Sc4Nb4BiAs3 (Amm2)

This crystal was built from ScZrBi (I4/mmm; itself a constructed crystal) by replacing Zr by Nb, then replacing 75% of the Bi by As in an ordered pattern.

r2SCAN: meta-GGA DFT (VASP), gave the structure
PBEsol: plane-wave DFT (VASP), relaxed for itself
SevenNet-l3i5: machine-learned potential, relaxed for itself

Computing times, on virtual CPUs of a shared Intel Xeon server
Method | k-points | One run
r2SCAN (VASP) | 5×5×5 | not given
PBEsol (VASP) | 5×5×5 | not given
r2SCAN-L (VASP) | 5×5×5 | not given
SevenNet-l3i5 | n/a | under 1 s on 1 CPU
PBEsol+DMFT (w2dynamics) | 6×6×6 | 11 min on 8 CPUs
One run is the wall time to compute the 12-atom cell from scratch, at fixed geometry with those k-points, plus any analysis of its bands, orbitals and charges, which differs between methods. DMFT's k-points and times are for primitive cells, which can have fewer atoms, and one run covers its bands and all the iterations of its loop.

The density of states is a broadened average over interpolated bands, and can be 20% or more from the value at the Fermi level itself.

Method | Formation energy (eV/atom) | Volume per atom (Å³) | Density of states within 0.4 eV of E_F (states/eV per atom)
r2SCAN | −0.820 | 19.42 | 0.65
PBEsol | −0.761 | 18.85 | 0.68
SevenNet-l3i5 | −0.699 | 20.05 | n/a

It has no band gap in r2SCAN, and the states at the Fermi level are mainly Nb d and Sc d. Dynamical mean-field theory (PBEsol+DMFT in w2dynamics; U = 3 eV and J = 0.48 eV on Nb d; a static U of 2 eV on As p) describes the paramagnet at 600 K. Such results depend on U and J, and some true Mott insulators stay metals. The paramagnet is a Fermi liquid. It has a mass enhancement of 1.1 and no large unscreened d moment.

At 0 K, SevenNet-l3i5 finds it unstable, with imaginary vibration at the zone centre (down to 63i cm⁻¹). Its r2SCAN energy of mixing from ScNbBi and ScNbAs in the I4/mmm structure is +40 meV/atom.

Orthorhombic, Amm2 (No. 38), with a = 5.597 Å, b = 5.598 Å, c = 14.878 Å
Sc 2a (0, 0, 0.8252), 2b (1/2, 0, 0.3245), 2b (1/2, 0, 0.6652), 2a (0, 0, 0.1746)
Nb 8f (0.247, 0.253, 0.0033)
As 2a (0, 0, 0.6379), 2b (1/2, 0, 0.1354), 2a (0, 0, 0.3659)
Bi 2b (1/2, 0, 0.8583)